Relaxed structures from a DFT study of C2H5 adsorbed on Si-terminated NbSi2(10-12)

They can include metastable forms and reference structures, such as a clean host or a free molecule. Learned potentials proposed many of the starting structures, and made any amorphous part.

A slab (C2H5Nb27Si60), relaxed in rev-vdW-DF2 with the first 45 atoms held:
94
Lattice="14.3393 0 0 -4.658 10.7008 0 0 0 25" pbc="T T F"
Si 10.837 1.617 6
Si 6.56 2.243 6.037
Si -0.275 5.184 6
Si 9.787 5.81 6.037
Si 2.952 8.751 6
Si -1.325 9.377 6.037
Si 13.782 0.504 6.487
Si 2.67 4.071 6.487
Si 5.897 7.638 6.487
Nb 8.364 0.541 6.881
Si 4.105 1.081 6.863
Nb 11.592 4.108 6.881
Si 7.332 4.648 6.863
Nb 0.479 7.674 6.881
Si 10.559 8.215 6.863
Nb 0.284 2.986 7.313
Nb 3.511 6.553 7.313
Nb 6.738 10.12 7.313
Nb 1.702 0.082 7.744
Nb 4.929 3.648 7.744
Nb 8.156 7.215 7.744
Si 9.119 3.031 7.763
Si -1.993 6.598 7.763
Si 1.234 10.165 7.763
Si 12.238 1.901 8.138
Si 1.126 5.468 8.138
Si 4.353 9.035 8.138
Si 6.803 2.023 8.588
Si 2.526 2.649 8.626
Si 10.03 5.59 8.588
Si 5.753 6.216 8.626
Si -1.082 9.157 8.588
Si 8.981 9.783 8.626
Si 9.748 0.911 9.076
Si -1.364 4.478 9.076
Si 1.863 8.045 9.076
Nb 4.331 0.947 9.47
Si 0.071 1.487 9.451
Nb 7.558 4.514 9.47
Si 3.298 5.054 9.451
Nb 10.785 8.081 9.47
Si 6.525 8.621 9.451
Nb 10.589 3.393 9.901
Nb -0.523 6.96 9.901
Nb 2.704 10.526 9.901
Nb 12.004 0.491 10.311
Si 5.088 3.425 10.319
Nb 0.894 4.064 10.316
Si 8.308 6.989 10.319
Nb 4.119 7.626 10.307
Si -2.805 10.561 10.318
Si 8.217 2.305 10.712
Si 11.447 5.857 10.701
Si 0.333 9.445 10.717
Si 12.836 3.067 11.189
Si 1.723 6.631 11.157
Si 9.185 9.567 11.239
Si 4.952 10.197 11.178
Si 2.721 2.438 11.259
Si 5.954 5.998 11.255
Si 5.707 1.329 11.702
Si 8.931 4.893 11.709
Si -2.168 8.465 11.721
Nb 0.31 1.383 12.034
Nb 3.542 4.948 12.029
Nb 6.767 8.513 12.035
Si 10.456 1.886 12.212
Si -0.663 5.472 12.217
Si 2.56 9.031 12.191
Nb 3.347 0.211 12.398
Nb 6.579 3.77 12.406
Nb 9.795 7.348 12.406
Nb 11.184 4.425 12.844
Nb 7.957 0.87 12.859
Si 4.378 7.366 12.938
Nb 0.097 8.013 12.876
Si 12.276 0.201 12.953
Si 1.151 3.79 12.958
Si 4.209 2.637 13.201
Si 7.439 6.206 13.203
Si -3.724 9.795 13.21
Si 1.756 6.176 13.535
Si 12.757 2.545 13.579
Si 8.911 3.287 13.595
Si -2.268 6.794 13.583
Si 4.927 9.732 13.575
Si 1.024 10.45 13.605
H -0.368 8.102 14.968
C -1.333 7.515 15.11
H -2.002 8.29 15.519
H -0.435 5.603 15.695
C -1.033 6.414 16.138
H -1.966 5.97 16.513
H -0.474 6.82 16.995

A slab (C2H5Nb27Si60), relaxed in rev-vdW-DF2 with the first 45 atoms held:
94
Lattice="14.3393 0 0 -4.658 10.7008 0 0 0 25" pbc="T T F"
Si 10.837 1.617 6
Si 6.56 2.243 6.037
Si -0.275 5.184 6
Si 9.787 5.81 6.037
Si 2.952 8.751 6
Si -1.325 9.377 6.037
Si 13.782 0.504 6.487
Si 2.67 4.071 6.487
Si 5.897 7.638 6.487
Nb 8.364 0.541 6.881
Si 4.105 1.081 6.863
Nb 11.592 4.108 6.881
Si 7.332 4.648 6.863
Nb 0.479 7.674 6.881
Si 10.559 8.215 6.863
Nb 0.284 2.986 7.313
Nb 3.511 6.553 7.313
Nb 6.738 10.12 7.313
Nb 1.702 0.082 7.744
Nb 4.929 3.648 7.744
Nb 8.156 7.215 7.744
Si 9.119 3.031 7.763
Si -1.993 6.598 7.763
Si 1.234 10.165 7.763
Si 12.238 1.901 8.138
Si 1.126 5.468 8.138
Si 4.353 9.035 8.138
Si 6.803 2.023 8.588
Si 2.526 2.649 8.626
Si 10.03 5.59 8.588
Si 5.753 6.216 8.626
Si -1.082 9.157 8.588
Si 8.981 9.783 8.626
Si 9.748 0.911 9.076
Si -1.364 4.478 9.076
Si 1.863 8.045 9.076
Nb 4.331 0.947 9.47
Si 0.071 1.487 9.451
Nb 7.558 4.514 9.47
Si 3.298 5.054 9.451
Nb 10.785 8.081 9.47
Si 6.525 8.621 9.451
Nb 10.589 3.393 9.901
Nb -0.523 6.96 9.901
Nb 2.704 10.526 9.901
Nb 12.005 0.493 10.306
Si 5.085 3.425 10.33
Nb 0.894 4.06 10.309
Si 8.327 7.005 10.315
Nb 4.126 7.624 10.298
Si -2.8 10.562 10.319
Si 8.224 2.303 10.709
Si 11.447 5.87 10.71
Si 0.336 9.437 10.708
Si 2.729 2.431 11.243
Si 12.838 3.074 11.18
Si 1.72 6.64 11.183
Si 9.183 9.568 11.248
Si 4.946 10.2 11.171
Si 5.944 5.993 11.294
Si 5.709 1.334 11.705
Si -2.174 8.47 11.709
Si 8.904 4.9 11.774
Nb 0.313 1.385 12.033
Nb 3.526 4.952 12.032
Nb 6.758 8.532 12.025
Si 10.492 1.878 12.176
Si -0.647 5.468 12.21
Si 2.568 9.034 12.21
Nb 3.357 0.21 12.404
Nb 6.582 3.758 12.418
Nb 9.822 7.343 12.399
Nb 7.967 0.872 12.859
Si 1.153 3.794 12.948
Nb 11.195 4.45 12.865
Si 4.361 7.373 12.914
Nb 0.081 8.023 12.865
Si 12.287 0.22 12.951
Si 4.176 2.643 13.214
Si 7.442 6.306 13.227
Si -3.695 9.772 13.209
Si 12.809 2.593 13.576
Si 8.994 3.179 13.57
Si 1.678 6.155 13.579
Si -2.195 6.86 13.589
Si 4.95 9.753 13.572
Si 1.032 10.432 13.6
H 6.394 4.362 14.637
C 6.902 5.356 14.819
H 7.854 5.081 15.306
H 5.015 6.329 15.363
C 6.009 6.136 15.791
H 6.461 7.108 16.04
H 5.867 5.568 16.724

A slab (C2H5Nb27Si60), relaxed in rev-vdW-DF2 with the first 45 atoms held:
94
Lattice="14.3393 0 0 -4.658 10.7008 0 0 0 25" pbc="T T F"
Si 10.837 1.617 6
Si 6.56 2.243 6.037
Si -0.275 5.184 6
Si 9.787 5.81 6.037
Si 2.952 8.751 6
Si -1.325 9.377 6.037
Si 13.782 0.504 6.487
Si 2.67 4.071 6.487
Si 5.897 7.638 6.487
Nb 8.364 0.541 6.881
Si 4.105 1.081 6.863
Nb 11.592 4.108 6.881
Si 7.332 4.648 6.863
Nb 0.479 7.674 6.881
Si 10.559 8.215 6.863
Nb 0.284 2.986 7.313
Nb 3.511 6.553 7.313
Nb 6.738 10.12 7.313
Nb 1.702 0.082 7.744
Nb 4.929 3.648 7.744
Nb 8.156 7.215 7.744
Si 9.119 3.031 7.763
Si -1.993 6.598 7.763
Si 1.234 10.165 7.763
Si 12.238 1.901 8.138
Si 1.126 5.468 8.138
Si 4.353 9.035 8.138
Si 6.803 2.023 8.588
Si 2.526 2.649 8.626
Si 10.03 5.59 8.588
Si 5.753 6.216 8.626
Si -1.082 9.157 8.588
Si 8.981 9.783 8.626
Si 9.748 0.911 9.076
Si -1.364 4.478 9.076
Si 1.863 8.045 9.076
Nb 4.331 0.947 9.47
Si 0.071 1.487 9.451
Nb 7.558 4.514 9.47
Si 3.298 5.054 9.451
Nb 10.785 8.081 9.47
Si 6.525 8.621 9.451
Nb 10.589 3.393 9.901
Nb -0.523 6.96 9.901
Nb 2.704 10.526 9.901
Nb 12.004 0.492 10.307
Si 5.082 3.425 10.318
Nb 0.891 4.059 10.311
Si 8.315 6.991 10.318
Nb 4.121 7.631 10.316
Si -2.804 10.555 10.32
Si 8.218 2.31 10.716
Si 11.444 5.872 10.712
Si 0.335 9.423 10.701
Si 2.725 2.43 11.231
Si 12.837 3.063 11.178
Si 1.724 6.635 11.189
Si 4.95 10.199 11.158
Si 5.948 6.005 11.258
Si 9.182 9.565 11.257
Si 5.721 1.328 11.723
Si 8.934 4.895 11.703
Si -2.181 8.459 11.708
Nb 0.313 1.379 12.035
Nb 3.536 4.951 12.033
Nb 6.769 8.514 12.028
Si 10.446 1.898 12.191
Si -0.657 5.453 12.213
Si 2.56 9.043 12.216
Nb 3.346 0.214 12.408
Nb 6.576 3.777 12.396
Nb 9.807 7.337 12.405
Nb 0.07 7.994 12.845
Si 12.262 0.232 12.938
Nb 7.985 0.88 12.877
Nb 11.183 4.437 12.86
Si 1.163 3.768 12.953
Si 4.376 7.357 12.959
Si 4.155 2.662 13.194
Si 7.435 6.204 13.201
Si -3.67 9.774 13.204
Si 4.983 9.735 13.535
Si 12.813 2.599 13.575
Si 8.909 3.315 13.607
Si 1.644 6.112 13.579
Si -2.202 6.853 13.595
Si 0.963 10.356 13.601
H 7.564 0.88 14.988
C 6.593 0.306 15.139
H 2.283 10.078 15.621
H 5.488 2.122 15.664
C 5.767 1.158 16.113
H 4.838 0.643 16.396
H 6.344 1.364 17.028

A slab (C2H5Nb27Si60), relaxed in rev-vdW-DF2 with the first 45 atoms held:
94
Lattice="14.3393 0 0 -4.658 10.7008 0 0 0 25" pbc="T T F"
Si 10.837 1.617 6
Si 6.56 2.243 6.037
Si -0.275 5.184 6
Si 9.787 5.81 6.037
Si 2.952 8.751 6
Si -1.325 9.377 6.037
Si 13.782 0.504 6.487
Si 2.67 4.071 6.487
Si 5.897 7.638 6.487
Nb 8.364 0.541 6.881
Si 4.105 1.081 6.863
Nb 11.592 4.108 6.881
Si 7.332 4.648 6.863
Nb 0.479 7.674 6.881
Si 10.559 8.215 6.863
Nb 0.284 2.986 7.313
Nb 3.511 6.553 7.313
Nb 6.738 10.12 7.313
Nb 1.702 0.082 7.744
Nb 4.929 3.648 7.744
Nb 8.156 7.215 7.744
Si 9.119 3.031 7.763
Si -1.993 6.598 7.763
Si 1.234 10.165 7.763
Si 12.238 1.901 8.138
Si 1.126 5.468 8.138
Si 4.353 9.035 8.138
Si 6.803 2.023 8.588
Si 2.526 2.649 8.626
Si 10.03 5.59 8.588
Si 5.753 6.216 8.626
Si -1.082 9.157 8.588
Si 8.981 9.783 8.626
Si 9.748 0.911 9.076
Si -1.364 4.478 9.076
Si 1.863 8.045 9.076
Nb 4.331 0.947 9.47
Si 0.071 1.487 9.451
Nb 7.558 4.514 9.47
Si 3.298 5.054 9.451
Nb 10.785 8.081 9.47
Si 6.525 8.621 9.451
Nb 10.589 3.393 9.901
Nb -0.523 6.96 9.901
Nb 2.704 10.526 9.901
Nb 12.007 0.494 10.309
Si 5.1 3.439 10.316
Nb 0.898 4.058 10.3
Si 8.313 6.994 10.32
Nb 4.121 7.626 10.306
Si -2.8 10.559 10.332
Si 8.221 2.303 10.71
Si 11.447 5.871 10.708
Si 0.338 9.438 10.709
Si 12.831 3.074 11.184
Si 5.957 5.999 11.248
Si 1.719 6.634 11.171
Si 9.183 9.565 11.243
Si 4.954 10.207 11.179
Si 2.715 2.427 11.295
Si 8.937 4.902 11.711
Si -2.176 8.469 11.705
Si 5.681 1.33 11.767
Nb 0.297 1.386 12.032
Nb 3.531 4.967 12.022
Nb 6.767 8.518 12.034
Si 10.466 1.901 12.21
Si -0.66 5.468 12.211
Si 2.608 9.011 12.178
Nb 3.36 0.192 12.425
Nb 6.595 3.773 12.402
Nb 9.812 7.344 12.403
Si 12.266 0.224 12.949
Nb 7.968 0.883 12.864
Si 1.128 3.811 12.922
Nb 11.193 4.457 12.865
Si 4.401 7.355 12.949
Nb 0.083 8.008 12.859
Si 4.215 2.739 13.218
Si 7.416 6.205 13.211
Si -3.711 9.777 13.213
Si 12.781 2.582 13.579
Si 8.917 3.292 13.59
Si 1.726 6.188 13.573
Si -2.195 6.866 13.601
Si 4.926 9.728 13.576
Si 1.107 10.32 13.567
H 3.176 0.767 14.626
C 3.516 1.836 14.777
H 2.568 2.354 15.001
H 5.418 1.36 15.77
C 4.464 1.865 15.982
H 4.7 2.904 16.257
H 4.006 1.371 16.852

A slab (C2H5Nb27Si60), relaxed in rev-vdW-DF2 with the first 45 atoms held:
94
Lattice="14.3393 0 0 -4.658 10.7008 0 0 0 25" pbc="T T F"
Si 10.837 1.617 6
Si 6.56 2.243 6.037
Si -0.275 5.184 6
Si 9.787 5.81 6.037
Si 2.952 8.751 6
Si -1.325 9.377 6.037
Si 13.782 0.504 6.487
Si 2.67 4.071 6.487
Si 5.897 7.638 6.487
Nb 8.364 0.541 6.881
Si 4.105 1.081 6.863
Nb 11.592 4.108 6.881
Si 7.332 4.648 6.863
Nb 0.479 7.674 6.881
Si 10.559 8.215 6.863
Nb 0.284 2.986 7.313
Nb 3.511 6.553 7.313
Nb 6.738 10.12 7.313
Nb 1.702 0.082 7.744
Nb 4.929 3.648 7.744
Nb 8.156 7.215 7.744
Si 9.119 3.031 7.763
Si -1.993 6.598 7.763
Si 1.234 10.165 7.763
Si 12.238 1.901 8.138
Si 1.126 5.468 8.138
Si 4.353 9.035 8.138
Si 6.803 2.023 8.588
Si 2.526 2.649 8.626
Si 10.03 5.59 8.588
Si 5.753 6.216 8.626
Si -1.082 9.157 8.588
Si 8.981 9.783 8.626
Si 9.748 0.911 9.076
Si -1.364 4.478 9.076
Si 1.863 8.045 9.076
Nb 4.331 0.947 9.47
Si 0.071 1.487 9.451
Nb 7.558 4.514 9.47
Si 3.298 5.054 9.451
Nb 10.785 8.081 9.47
Si 6.525 8.621 9.451
Nb 10.589 3.393 9.901
Nb -0.523 6.96 9.901
Nb 2.704 10.526 9.901
Nb 12.011 0.49 10.307
Si 5.088 3.429 10.319
Nb 0.893 4.061 10.306
Si 8.307 6.989 10.313
Nb 4.12 7.627 10.309
Si -2.785 10.584 10.312
Si 8.222 2.302 10.709
Si 11.459 5.864 10.703
Si 0.335 9.434 10.709
Si 2.733 2.442 11.247
Si 12.83 3.066 11.167
Si 1.72 6.637 11.18
Si 4.954 10.203 11.182
Si 5.951 5.998 11.257
Si 9.171 9.575 11.331
Si 5.715 1.337 11.709
Si 8.933 4.883 11.703
Si -2.206 8.474 11.775
Nb 0.32 1.41 12.014
Nb 3.538 4.954 12.034
Nb 6.767 8.515 12.039
Si 10.46 1.899 12.212
Si -0.643 5.471 12.203
Si 2.577 9.038 12.21
Nb 3.373 0.213 12.379
Nb 6.584 3.77 12.405
Nb 9.81 7.304 12.362
Si 12.277 0.251 12.938
Nb 7.971 0.887 12.864
Si 1.161 3.801 12.947
Nb 11.194 4.448 12.858
Si 4.368 7.362 12.945
Nb 0.077 8.023 12.869
Si 4.191 2.638 13.208
Si 7.437 6.205 13.199
Si -3.664 9.866 13.282
Si 12.868 2.655 13.567
Si 8.918 3.294 13.601
Si 1.698 6.17 13.576
Si -2.18 6.81 13.596
Si 4.914 9.721 13.578
Si 1.03 10.43 13.59
C -3.873 9.674 15.186
H 9.468 7.735 15.39
H 8.359 9.12 15.399
H -2.883 9.311 15.518
H 0.686 0.002 15.573
C 9.352 8.779 15.729
H 9.361 8.77 16.83
